Relaxed structures from a DFT study of interstitial H near the interface of HfO2/SiO2 on Si(001)

They can include metastable forms and reference structures, such as a clean host or a free molecule. Learned potentials proposed many of the starting structures, and made any amorphous part.

A periodic cell (H5Hf33O130Si122, charge +1), relaxed in r2SCAN:
290
Lattice="10.8885 0 0 0 10.8885 0 1.0762 -0.3654 37.9438" pbc="T T T"
O 2.845 2.749 0.153
O 8.306 8.134 0.205
Si 9.455 9.283 0.247
Si 4.028 3.871 0.272
Si 1.582 1.75 0.405
Si 1.998 7.059 0.357
Si 4.096 9.404 0.397
Si 7.507 1.812 0.549
Si 7.192 6.984 0.48
Si 9.177 3.595 0.586
Si 0.236 8.16 1.525
Si 2.818 0.067 1.596
Si 5.67 2.795 1.637
Si 8.479 0.037 1.701
Si 3.024 5.479 1.708
Si 5.623 8.211 1.727
Si 0.091 2.781 1.843
Si 8.302 5.397 1.781
Si 4.262 1.393 2.955
Si 9.777 6.809 2.977
Si 1.52 9.546 2.979
Si 7.025 9.59 3.026
Si 6.917 4.118 3.142
Si 1.551 4.176 3.052
Si 4.332 6.823 3.114
Si 9.772 1.313 3.183
Si 8.394 8.18 4.348
Si 5.617 0.043 4.364
Si 8.335 2.722 4.429
Si 2.917 2.753 4.356
Si 0.202 5.506 4.424
Si 2.9 8.208 4.372
Si 0.247 -0.038 4.477
Si 5.635 5.482 4.517
Si 4.274 9.562 5.745
Si 1.596 1.388 5.768
Si 6.963 1.377 5.766
Si 4.238 4.095 5.781
Si 9.72 4.109 5.758
Si 1.553 6.864 5.765
Si 7.048 6.851 5.785
Si 9.722 9.511 5.776
Si 2.94 0.038 7.145
Si 8.343 0.006 7.094
Si 5.616 2.743 7.126
Si 11.087 2.743 7.113
Si 2.896 5.487 7.114
Si 5.652 8.208 7.117
Si 8.379 5.464 7.151
Si 11.08 8.177 7.151
Si 9.698 1.373 8.448
Si 4.298 1.394 8.518
Si 1.551 4.126 8.469
Si 6.977 4.098 8.482
Si 4.282 6.824 8.465
Si 9.729 6.824 8.522
Si 1.555 9.553 8.482
Si 7.011 9.56 8.491
Si 11.035 0.005 9.813
Si 8.319 2.709 9.831
Si 2.935 2.803 9.834
Si 5.624 5.466 9.845
Si 2.947 8.206 9.832
Si 5.679 0.034 9.865
Si 11.087 5.456 9.869
Si 8.353 8.188 9.87
Si 1.537 1.4 11.066
Si 9.682 4.074 11.158
Si 1.603 6.82 11.182
Si 6.96 6.835 11.207
Si 4.342 9.544 11.197
Si 9.686 9.56 11.247
Si 7.013 1.36 11.286
Si 4.3 4.127 11.264
Si 2.935 0.094 12.39
Si 11.036 2.672 12.451
Si 8.279 5.43 12.547
Si 11.131 8.216 12.541
Si 5.657 2.744 12.641
Si 2.961 5.547 12.622
Si 5.665 8.191 12.65
Si 8.329 -0.026 12.71
Si 1.492 4.09 13.705
Si 9.856 6.669 13.701
Si 1.67 9.617 13.769
Si 9.778 1.329 13.949
Si 4.227 1.357 13.893
Si 6.998 4.092 14.041
Si 4.259 6.931 14.08
Si 6.983 9.504 14.16
Si 2.579 2.554 15.093
Si 10.895 5.207 15.145
Si 0.542 0.186 15.193
Si 8.713 2.954 15.22
Si 5.056 10.475 15.216
Si 5.866 5.75 15.322
Si 3.278 8.791 15.252
O 1.537 1.416 15.617
O 9.821 4.09 15.697
O 7.171 6.688 15.664
H 0.808 5.86 16.194
Si 7.536 8.194 16.178
O 3.041 3.359 16.416
O 8.178 2.176 16.546
H 5.363 0.039 16.602
O 11.198 10.254 16.59
O 5.14 5.453 16.747
O 2.487 8.668 16.707
O 8.928 8.094 17.016
H 6.498 8.668 17.128
Si 1.285 9.376 17.575
O 6.479 3.566 17.879
Si 7.856 2.724 18.045
Si 2.591 3.401 17.982
O 10.043 5.917 18.019
O 1.067 3.995 18.088
Si 5.327 4.669 18.149
Si 9.803 7.502 18.263
O 11.235 8.251 18.255
O 9.227 3.478 18.515
O 2.687 1.912 18.571
O 3.834 4.234 18.638
Si 10.503 4.499 18.691
O 1.97 10.286 18.713
O 7.426 1.519 19
O 5.969 5.586 19.312
Si 2.081 0.787 19.553
O 9.011 7.735 19.676
O 0.581 1.312 19.91
O 6.683 10.077 20.005
Si 7.542 0.554 20.285
O 10.733 4.75 20.252
O 9.146 0.286 20.43
Si 6.399 5.207 20.836
O 2.954 0.606 20.889
Si 10.399 1.057 21.074
O 7.842 4.543 21.091
Si 9.204 8.008 21.273
O 5.288 4.177 21.449
Hf 6.003 8.821 21.354
O 6.401 6.683 21.526
O 10.376 8.977 21.598
O 7.098 1.214 21.678
O 3.255 5.773 21.676
O 10.033 2.436 21.918
Hf 9.719 4.479 21.871
O 4.148 8.243 21.871
O 9.332 6.598 22.117
O 7.867 8.593 22.094
O 2.86 3.156 22.181
Si 3.892 4.383 22.21
O 1.552 7.714 22.163
O 11.049 0.299 22.351
Si 3.017 7.203 22.38
O 5.384 10.303 22.601
Hf 3.162 1.053 22.813
Hf 0.7 9.251 23.144
O 11.299 4.831 23.166
O 2.59 9.972 23.299
Hf 7.586 6.661 23.367
Hf 6.585 0.864 23.569
O 4.912 1.98 23.607
O 1.597 1.828 23.75
O 6.474 5.029 23.831
O 3.842 4.621 23.865
Hf 10.44 1.553 23.981
O 8.413 1.999 24.027
O 8.864 4.878 23.969
O 5.88 7.642 24.047
O 3.352 7.231 24.055
Hf 1.851 3.843 24.195
Hf 4.435 9.218 24.155
O 11.468 7.842 24.674
O 10.639 10.613 24.747
Hf 10.434 6.049 24.757
O 8.738 7.472 24.812
O 6.223 10.162 24.914
Hf 7.504 3.623 25.03
Hf 5.041 5.942 24.997
O 3.72 0.352 25.07
O 11.003 3.089 25.274
O 1.384 5.495 25.486
O 6.585 1.686 25.57
Hf 4.546 2.217 25.746
O 2.72 3.025 25.917
O 5.589 4.029 25.939
Hf 2.158 7.332 26.028
O 3.717 8.789 26.051
O 6.702 6.286 26.331
O 3.762 6.04 26.52
O 8.603 9.784 26.541
O 9.793 6.007 26.628
Hf 6.818 -0.235 26.782
Hf 8.298 7.602 26.807
Hf 10.521 10.435 26.805
O 1.454 0.79 26.86
O 7.996 3.772 26.921
O 1.279 9.133 26.883
Hf 3.017 10.489 26.923
O 9.922 1.467 27.044
Hf 0.936 2.728 27.175
O 4.69 0.899 27.369
O 6.497 8.822 27.573
Hf 6.508 4.929 27.904
O 9.972 7.957 28.038
O 1.945 6.916 28.085
O 7.266 1.143 28.211
O 10.388 3.925 28.219
O 2.239 3.801 28.334
Hf 8.874 2.507 28.392
O 4.904 3.674 28.456
Hf 3.377 5.482 28.505
O 8.02 6.186 28.561
Hf 9.952 5.865 28.767
O 5.222 6.396 28.86
O 2.767 9.734 28.88
O 10.617 10.347 28.886
Hf 0.833 8.524 28.99
Hf 5.595 1.892 29.216
O 0.92 1.878 29.358
O 7.294 3.482 29.415
Hf 5.762 8.336 29.402
O 5.405 10.492 29.669
O 3.725 1.518 29.911
O 11.068 6.947 30.128
Hf 2.35 2.979 30.213
O 9.274 1.895 30.288
O 2.904 5.123 30.392
O 7.377 8.211 30.381
Hf 3.604 10.374 30.532
Hf 10.894 0.502 30.597
O 9.529 4.68 30.75
O 4.398 8.48 30.901
O 0.916 9.374 30.897
O 5.845 2.513 31.248
Hf 7.922 3.256 31.404
O 1.937 0.872 31.615
O 1.047 3.702 31.663
Si 7.703 8.415 31.95
Si 10.569 4.518 31.967
O 3.493 3.39 32.083
O 7.063 4.939 32.083
Hf 11.156 7.878 32.143
O 9.164 7.854 32.218
O 9.873 0.102 32.287
O 2.386 7.224 32.268
O 7.452 9.963 32.319
Si 4.823 2.608 32.519
Hf 2.506 5.197 32.465
O 7.8 1.72 32.642
O 11.226 5.827 32.635
O 3.202 9.849 32.709
O 6.491 7.601 32.767
Si 8.399 0.257 32.926
O 4.252 1.127 32.9
Si 2.737 0.486 33.001
O 4.713 5.954 32.953
Hf 4.047 7.964 32.964
O 9.748 3.605 33.071
Si 6.363 5.948 33.096
O 5.432 3.326 33.853
O 11.192 8.73 33.937
O 1.913 0.788 34.322
O 2.421 5.207 34.431
O 7.173 5.844 34.513
O 8.251 0.074 34.552
Si 9.968 3.45 34.728
O 3.404 7.628 34.827
O 11.492 2.896 35.076
O 8.775 2.523 35.268
O 3.474 2.551 35.342
O 9.626 4.923 35.289
O 9.246 7.477 35.252
Si 1.941 1.97 35.44
Si 5.1 2.807 35.374
Si 2.428 6.464 35.441
Si 10.745 8.147 35.361
O 6.184 1.581 35.534
Si 8.473 6.069 35.468
Si 7.797 1.253 35.555
O 11.812 6.995 35.751
O 5.426 3.818 36.619
O 10.79 9.239 36.602
O 1.844 1.284 36.91
O 2.858 5.891 36.908
O 7.85 6.005 36.973
O 8.142 0.788 37.059
H 5.823 9.611 37.133
H 10.753 3.661 37.21
O 4.089 7.902 37.877

A periodic cell (H5Hf33O130Si122, charge +1), relaxed in r2SCAN:
290
Lattice="10.8885 0 0 0 10.8885 0 1.0762 -0.3654 37.9438" pbc="T T T"
O 2.822 2.75 0.148
O 8.279 8.136 0.197
Si 9.432 9.282 0.241
Si 4.006 3.87 0.269
Si 1.56 1.749 0.399
Si 1.968 7.055 0.354
Si 4.061 9.403 0.38
Si 7.483 1.813 0.544
Si 7.168 6.984 0.47
Si 9.149 3.596 0.577
Si 0.205 8.156 1.519
Si 2.79 0.064 1.587
Si 5.644 2.792 1.63
Si 8.452 0.036 1.69
Si 2.998 5.477 1.7
Si 5.59 8.21 1.704
Si 0.063 2.779 1.829
Si 8.272 5.397 1.774
Si 4.232 1.391 2.944
Si 1.522 4.175 3.038
Si 9.743 6.808 2.969
Si 1.489 9.545 2.969
Si 6.989 9.589 3.005
Si 6.888 4.119 3.134
Si 4.303 6.826 3.099
Si 9.743 1.313 3.169
Si 5.585 0.038 4.348
Si 2.884 2.751 4.34
Si 8.35 8.181 4.327
Si 8.306 2.72 4.415
Si 0.171 5.5 4.408
Si 2.867 8.204 4.358
Si 0.212 -0.039 4.464
Si 5.6 5.486 4.503
Si 6.931 1.375 5.746
Si 9.691 4.106 5.744
Si 1.518 6.857 5.748
Si 4.238 9.56 5.729
Si 1.558 1.391 5.753
Si 4.2 4.098 5.761
Si 7.007 6.858 5.771
Si 9.675 9.513 5.751
Si 2.898 0.033 7.121
Si 8.308 0.01 7.079
Si 5.583 2.744 7.096
Si 11.057 2.744 7.106
Si 2.855 5.478 7.1
Si 8.342 5.465 7.12
Si 5.607 8.209 7.109
Si 11.023 8.166 7.114
Si 9.662 1.374 8.438
Si 6.947 4.096 8.446
Si 1.491 9.545 8.432
Si 4.253 1.405 8.481
Si 1.51 4.132 8.473
Si 4.236 6.817 8.452
Si 9.683 6.816 8.5
Si 6.972 9.569 8.475
Si 11.001 -0.013 9.788
Si 5.631 0.057 9.834
Si 8.297 2.73 9.809
Si 2.902 2.798 9.821
Si 5.6 5.45 9.814
Si 2.845 8.177 9.781
Si 8.304 8.186 9.844
Si 11.028 5.455 9.861
Si 1.49 1.393 11.041
Si 4.217 9.571 11.081
Si 6.945 1.421 11.248
Si 4.279 4.126 11.243
Si 9.62 4.096 11.177
Si 1.495 6.846 11.192
Si 6.935 6.812 11.181
Si 9.652 9.538 11.221
Si 2.891 0.097 12.372
Si 10.987 2.645 12.418
Si 2.89 5.526 12.547
Si 5.487 8.147 12.486
Si 8.294 -0.002 12.623
Si 8.287 5.473 12.576
Si 11.048 8.21 12.593
Si 5.648 2.8 12.686
Si 1.519 4.013 13.648
Si 1.599 9.652 13.756
Si 6.643 9.666 13.773
Si 4.227 1.328 13.874
Si 9.711 1.32 13.931
Si 9.701 6.799 13.928
Si 4.114 6.941 14.009
Si 6.983 4.202 14.096
Si 10.964 5.133 15.036
Si 2.589 2.523 15.078
Si 0.495 0.21 15.198
Si 8.7 2.967 15.212
Si 3.185 8.79 15.227
Si 5.002 10.413 15.238
Si 5.794 5.951 15.28
O 6.814 7.263 15.475
O 1.502 1.432 15.618
O 9.928 3.987 15.628
Si 8.391 7.013 15.878
H 0.827 5.788 16.13
O 3.09 3.336 16.384
H 8.361 5.614 16.363
H 5.452 -0.012 16.577
O 8.205 2.189 16.553
O 11.164 10.276 16.599
O 2.427 8.664 16.696
O 5.247 5.59 16.765
O 8.909 7.93 17.119
Si 1.268 9.419 17.585
O 6.554 3.631 17.86
Si 7.91 2.757 18.05
Si 2.679 3.402 17.962
O 1.154 3.967 18.104
Si 5.407 4.737 18.13
O 10.228 5.923 18.122
O 11.23 8.338 18.339
Si 9.868 7.478 18.368
O 9.297 3.496 18.498
O 2.8 1.93 18.588
O 3.912 4.273 18.578
Si 10.607 4.464 18.731
O 2.009 10.338 18.68
O 7.462 1.576 19.03
O 6.021 5.622 19.33
Si 2.148 0.815 19.555
O 9.044 7.697 19.755
O 0.655 1.36 19.922
O 6.753 10.091 20.015
Si 7.605 0.575 20.29
O 10.812 4.663 20.302
O 9.215 0.316 20.409
Si 6.442 5.217 20.85
O 3.012 0.596 20.889
Si 10.466 1.072 21.076
O 7.886 4.55 21.094
Si 9.234 8.003 21.34
O 5.324 4.185 21.449
Hf 6.051 8.829 21.352
O 6.447 6.685 21.555
O 10.392 8.992 21.644
O 7.168 1.208 21.698
O 3.285 5.772 21.68
O 10.068 2.428 21.945
Hf 9.752 4.469 21.899
O 4.2 8.238 21.881
O 7.893 8.593 22.141
O 2.899 3.151 22.176
Si 3.926 4.382 22.211
O 9.378 6.594 22.179
O 1.595 7.729 22.152
O 11.125 0.307 22.344
Si 3.056 7.206 22.382
O 5.434 10.297 22.605
Hf 3.198 1.055 22.816
O 11.331 4.831 23.185
Hf 0.749 9.256 23.157
O 2.641 9.972 23.303
Hf 7.608 6.654 23.403
Hf 6.626 0.858 23.58
O 4.949 1.972 23.61
O 1.639 1.832 23.763
O 6.5 5.015 23.843
O 3.872 4.614 23.868
Hf 10.479 1.551 23.985
O 8.451 1.993 24.049
O 8.892 4.867 23.998
O 3.381 7.226 24.058
O 5.908 7.63 24.082
Hf 1.885 3.844 24.209
Hf 4.474 9.212 24.162
O 11.505 7.84 24.676
O 10.673 10.608 24.746
Hf 10.462 6.051 24.767
O 8.769 7.472 24.835
O 6.255 10.157 24.922
Hf 7.532 3.614 25.047
Hf 5.065 5.93 25.01
O 3.751 0.351 25.08
O 11.034 3.082 25.281
O 1.411 5.492 25.5
O 6.613 1.678 25.582
Hf 4.572 2.209 25.753
O 2.751 3.025 25.929
O 5.614 4.021 25.953
Hf 2.187 7.33 26.036
O 3.743 8.787 26.055
O 6.732 6.274 26.34
O 3.788 6.036 26.53
O 9.823 6.002 26.641
O 8.629 9.781 26.551
Hf 6.846 -0.239 26.792
Hf 8.322 7.598 26.824
Hf 10.546 10.433 26.808
O 1.478 0.786 26.862
O 8.021 3.766 26.937
O 1.303 9.129 26.888
Hf 3.041 10.487 26.929
O 9.944 1.463 27.048
Hf 0.959 2.724 27.182
O 4.713 0.898 27.378
O 6.519 8.818 27.579
Hf 6.53 4.923 27.916
O 1.973 6.916 28.093
O 9.992 7.952 28.051
O 7.288 1.136 28.223
O 10.411 3.917 28.227
O 2.258 3.797 28.341
Hf 8.898 2.499 28.401
O 4.922 3.674 28.467
Hf 3.399 5.475 28.514
O 8.043 6.179 28.572
Hf 9.975 5.856 28.775
O 5.243 6.392 28.868
O 2.786 9.732 28.886
O 10.638 10.343 28.887
Hf 0.854 8.518 28.995
Hf 5.612 1.887 29.222
O 0.935 1.87 29.359
O 7.312 3.472 29.422
Hf 5.773 8.334 29.405
O 5.423 10.49 29.677
O 3.741 1.515 29.915
O 11.091 6.939 30.133
Hf 2.363 2.973 30.218
O 9.293 1.891 30.298
O 2.918 5.119 30.398
O 7.388 8.205 30.38
Hf 3.621 10.373 30.538
Hf 10.908 0.495 30.601
O 9.539 4.678 30.75
O 4.409 8.476 30.906
O 0.926 9.369 30.901
O 5.855 2.509 31.253
Hf 7.934 3.251 31.41
O 1.949 0.867 31.615
O 1.055 3.697 31.664
Si 7.711 8.405 31.95
Si 10.577 4.514 31.967
O 3.498 3.383 32.086
O 7.067 4.934 32.077
Hf 11.163 7.872 32.144
O 9.171 7.841 32.217
O 9.882 0.092 32.289
O 2.391 7.22 32.27
O 7.46 9.953 32.319
Si 4.83 2.603 32.52
Hf 2.513 5.192 32.466
O 7.807 1.71 32.642
O 11.233 5.821 32.64
O 3.21 9.844 32.714
O 6.496 7.593 32.764
Si 8.407 0.247 32.926
O 4.26 1.122 32.902
O 4.715 5.947 32.95
Si 2.745 0.481 33.003
Hf 4.052 7.959 32.967
O 9.748 3.6 33.066
Si 6.364 5.941 33.09
O 5.434 3.327 33.854
O 11.191 8.73 33.935
O 1.912 0.783 34.317
O 2.422 5.198 34.431
O 7.171 5.833 34.507
O 8.252 0.067 34.552
Si 9.963 3.445 34.724
O 3.405 7.619 34.828
O 11.488 2.892 35.069
O 9.242 7.472 35.245
O 3.469 2.545 35.337
O 8.769 2.519 35.263
O 9.623 4.919 35.285
Si 1.935 1.967 35.433
Si 5.095 2.804 35.372
Si 2.423 6.457 35.438
Si 10.739 8.144 35.356
Si 7.791 1.248 35.548
O 6.178 1.576 35.527
Si 8.469 6.064 35.462
O 11.808 6.993 35.743
O 5.415 3.814 36.618
O 10.777 9.234 36.597
O 1.829 1.28 36.901
O 2.84 5.88 36.907
O 7.839 5.998 36.963
O 8.127 0.785 37.054
H 5.782 9.611 37.113
H 10.724 3.662 37.201
O 4.048 7.905 37.868

A periodic cell (H5Hf33O130Si122, net moment 1 μB), relaxed in r2SCAN:
290
Lattice="10.8885 0 0 0 10.8885 0 1.0762 -0.3654 37.9438" pbc="T T T"
O 2.849 2.748 0.135
O 8.311 8.13 0.188
Si 4.03 3.871 0.279
Si 9.457 9.283 0.254
Si 1.587 1.75 0.412
Si 2.001 7.062 0.368
Si 4.099 9.401 0.405
Si 7.196 6.986 0.487
Si 7.508 1.812 0.559
Si 9.178 3.593 0.593
Si 0.239 8.162 1.53
Si 2.822 0.066 1.601
Si 5.671 2.795 1.642
Si 8.481 0.035 1.706
Si 3.026 5.479 1.713
Si 5.628 8.211 1.732
Si 0.096 2.781 1.846
Si 8.304 5.399 1.784
Si 4.266 1.393 2.962
Si 9.781 6.809 2.983
Si 1.524 9.547 2.987
Si 7.029 9.589 3.036
Si 6.922 4.119 3.147
Si 1.555 4.175 3.062
Si 4.338 6.821 3.121
Si 9.778 1.311 3.187
Si 5.621 0.044 4.371
Si 8.341 2.722 4.432
Si 2.923 2.753 4.364
Si 0.207 5.508 4.43
Si 2.905 8.206 4.377
Si 8.4 8.18 4.354
Si 0.252 -0.037 4.484
Si 5.641 5.482 4.524
Si 1.602 1.388 5.778
Si 6.97 1.379 5.772
Si 4.243 4.096 5.791
Si 9.725 4.109 5.765
Si 1.558 6.864 5.773
Si 7.057 6.851 5.792
Si 9.727 9.511 5.783
Si 4.278 9.561 5.753
Si 8.349 0.008 7.098
Si 0.205 2.744 7.118
Si 5.625 2.745 7.132
Si 2.9 5.487 7.12
Si 5.66 8.208 7.119
Si 2.945 0.036 7.153
Si 8.385 5.464 7.159
Si 11.085 8.177 7.158
Si 4.305 1.396 8.524
Si 9.703 1.374 8.454
Si 1.551 4.131 8.48
Si 6.986 4.097 8.494
Si 4.291 6.827 8.466
Si 9.735 6.825 8.534
Si 1.561 9.549 8.494
Si 7.017 9.561 8.496
Si 11.037 0.003 9.817
Si 8.335 2.709 9.839
Si 2.94 2.803 9.833
Si 5.63 5.468 9.849
Si 2.958 8.198 9.835
Si 5.684 0.035 9.868
Si 11.091 5.457 9.879
Si 8.355 8.194 9.875
Si 1.537 1.404 11.067
Si 9.669 4.089 11.177
Si 1.603 6.834 11.191
Si 6.966 6.835 11.215
Si 4.342 9.55 11.203
Si 7.021 1.36 11.291
Si 4.301 4.13 11.266
Si 9.697 9.557 11.26
Si 2.932 0.099 12.389
Si 11.044 2.683 12.442
Si 8.312 5.465 12.549
Si 11.122 8.189 12.537
Si 5.662 2.746 12.636
Si 2.954 5.538 12.618
Si 5.669 8.196 12.648
Si 8.331 -0.03 12.72
Si 1.483 4.096 13.729
Si 9.738 6.817 13.812
Si 1.647 9.619 13.751
Si 9.778 1.348 13.944
Si 4.225 1.366 13.892
Si 6.998 4.121 14.015
Si 4.25 6.936 14.071
Si 6.967 9.511 14.178
Si 2.584 2.558 15.072
Si 10.873 5.253 15.088
Si 0.543 0.198 15.181
Si 8.711 2.992 15.197
Si 3.264 8.803 15.23
Si 5.04 10.479 15.206
Si 5.853 5.754 15.315
O 1.553 1.411 15.62
O 9.804 4.131 15.689
O 7.138 6.69 15.722
H 0.781 5.879 16.166
Si 7.52 8.21 16.174
O 3.049 3.352 16.413
O 8.167 2.212 16.528
H 5.321 0.045 16.598
O 11.19 10.271 16.589
O 5.12 5.422 16.737
O 2.479 8.676 16.699
O 8.905 8.115 17.037
H 6.493 8.698 17.133
Si 1.277 9.383 17.556
O 6.472 3.562 17.926
Si 7.859 2.731 18.03
Si 2.589 3.401 17.965
O 10.035 5.93 18.035
O 1.065 3.996 18.09
Si 5.312 4.666 18.143
Si 9.795 7.516 18.256
O 11.227 8.266 18.258
O 9.226 3.483 18.521
O 2.681 1.916 18.573
O 3.823 4.231 18.648
Si 10.503 4.506 18.673
O 1.961 10.282 18.715
O 7.458 1.508 18.983
O 5.944 5.598 19.311
Si 2.072 0.786 19.537
O 9.014 7.742 19.688
O 0.573 1.314 19.908
O 6.684 10.082 20.007
O 10.731 4.745 20.246
Si 7.544 0.561 20.276
O 9.141 0.278 20.462
Si 6.387 5.208 20.824
O 2.941 0.61 20.884
Si 10.402 1.057 21.076
O 7.833 4.552 21.094
Si 9.198 8.008 21.277
Hf 6.002 8.815 21.335
O 5.282 4.176 21.451
O 6.387 6.678 21.531
O 10.358 8.983 21.631
O 7.082 1.23 21.664
O 3.249 5.777 21.68
O 10.032 2.436 21.925
Hf 9.717 4.481 21.852
O 4.149 8.247 21.896
O 9.331 6.597 22.126
O 7.854 8.585 22.096
O 2.848 3.162 22.181
Si 3.886 4.384 22.207
O 1.548 7.72 22.167
O 11.068 0.307 22.352
Si 3.012 7.205 22.386
O 5.396 10.294 22.593
Hf 3.147 1.056 22.799
O 11.29 4.831 23.166
Hf 0.7 9.258 23.151
O 2.593 9.976 23.302
Hf 7.577 6.651 23.362
Hf 6.579 0.866 23.552
O 4.901 1.974 23.597
O 1.595 1.834 23.758
O 6.465 5.021 23.837
O 3.838 4.617 23.865
Hf 10.438 1.559 23.976
O 8.409 1.996 24.026
O 8.856 4.877 23.976
O 3.343 7.226 24.062
O 5.875 7.631 24.061
Hf 4.438 9.213 24.145
Hf 1.845 3.848 24.194
Hf 10.426 6.052 24.75
O 11.461 7.847 24.679
O 10.635 10.619 24.748
O 8.727 7.47 24.811
O 6.22 10.163 24.907
Hf 7.5 3.621 25.031
Hf 5.035 5.938 25.002
O 3.717 0.352 25.077
O 10.997 3.09 25.276
O 1.376 5.498 25.485
O 6.577 1.687 25.562
Hf 4.538 2.214 25.736
O 2.715 3.03 25.919
O 5.583 4.026 25.948
Hf 2.154 7.334 26.027
O 3.713 8.789 26.047
O 6.696 6.286 26.338
O 3.755 6.038 26.524
O 8.6 9.786 26.538
O 9.788 6.01 26.626
Hf 6.817 -0.229 26.773
Hf 8.294 7.602 26.803
Hf 10.518 10.436 26.805
O 1.452 0.791 26.863
O 7.992 3.772 26.923
O 1.277 9.136 26.884
Hf 3.017 10.49 26.921
O 9.919 1.468 27.046
Hf 0.935 2.73 27.174
O 4.687 0.908 27.369
O 6.49 8.832 27.57
Hf 6.505 4.93 27.907
O 9.969 7.96 28.036
O 1.942 6.92 28.086
O 7.262 1.147 28.207
O 10.385 3.927 28.217
O 2.234 3.807 28.335
Hf 8.872 2.509 28.392
O 4.898 3.686 28.47
Hf 3.375 5.485 28.509
O 8.018 6.187 28.563
Hf 9.951 5.868 28.765
O 5.219 6.405 28.861
O 2.767 9.736 28.882
O 10.614 10.349 28.886
Hf 0.83 8.527 28.991
Hf 5.591 1.894 29.217
O 0.917 1.881 29.359
O 7.292 3.483 29.416
Hf 5.757 8.345 29.401
O 5.403 10.502 29.674
O 3.72 1.523 29.909
O 11.065 6.95 30.126
Hf 2.348 2.984 30.214
O 9.272 1.896 30.287
O 2.898 5.127 30.394
O 7.372 8.217 30.378
Hf 3.6 10.38 30.535
Hf 10.892 0.504 30.598
O 9.528 4.682 30.749
O 4.396 8.487 30.901
O 0.912 9.376 30.897
O 5.842 2.516 31.248
Hf 7.919 3.259 31.407
O 1.934 0.873 31.615
O 1.044 3.703 31.665
Si 7.701 8.416 31.947
Si 10.566 4.519 31.968
O 3.491 3.393 32.083
O 7.06 4.943 32.08
Hf 11.154 7.881 32.148
O 9.162 7.855 32.209
O 9.871 0.105 32.287
O 2.384 7.226 32.267
O 7.452 9.965 32.319
Si 4.821 2.611 32.522
Hf 2.504 5.198 32.471
O 7.797 1.719 32.637
O 11.225 5.829 32.634
O 3.197 9.851 32.709
O 6.49 7.603 32.764
Si 8.397 0.259 32.929
O 4.249 1.127 32.892
Si 2.734 0.488 33.003
O 4.712 5.957 32.952
Hf 4.044 7.966 32.968
O 9.744 3.607 33.069
Si 6.362 5.95 33.098
O 5.431 3.328 33.853
O 11.184 8.735 33.936
O 1.91 0.791 34.322
O 2.423 5.212 34.431
O 7.172 5.846 34.511
O 8.247 0.077 34.552
Si 9.966 3.452 34.731
O 3.401 7.631 34.824
O 11.492 2.897 35.068
O 9.243 7.48 35.242
O 8.77 2.525 35.26
O 3.472 2.553 35.33
O 9.623 4.927 35.285
Si 1.94 1.972 35.444
Si 5.099 2.811 35.38
Si 2.426 6.467 35.448
Si 10.739 8.153 35.365
O 6.182 1.581 35.529
Si 8.47 6.073 35.474
Si 7.795 1.254 35.562
O 11.807 6.996 35.737
O 5.426 3.822 36.618
O 10.791 9.241 36.602
O 1.846 1.285 36.91
O 2.854 5.898 36.911
O 7.848 6.009 36.974
O 8.145 0.792 37.061
H 5.825 9.606 37.138
H 10.743 3.65 37.209
O 4.094 7.899 37.873
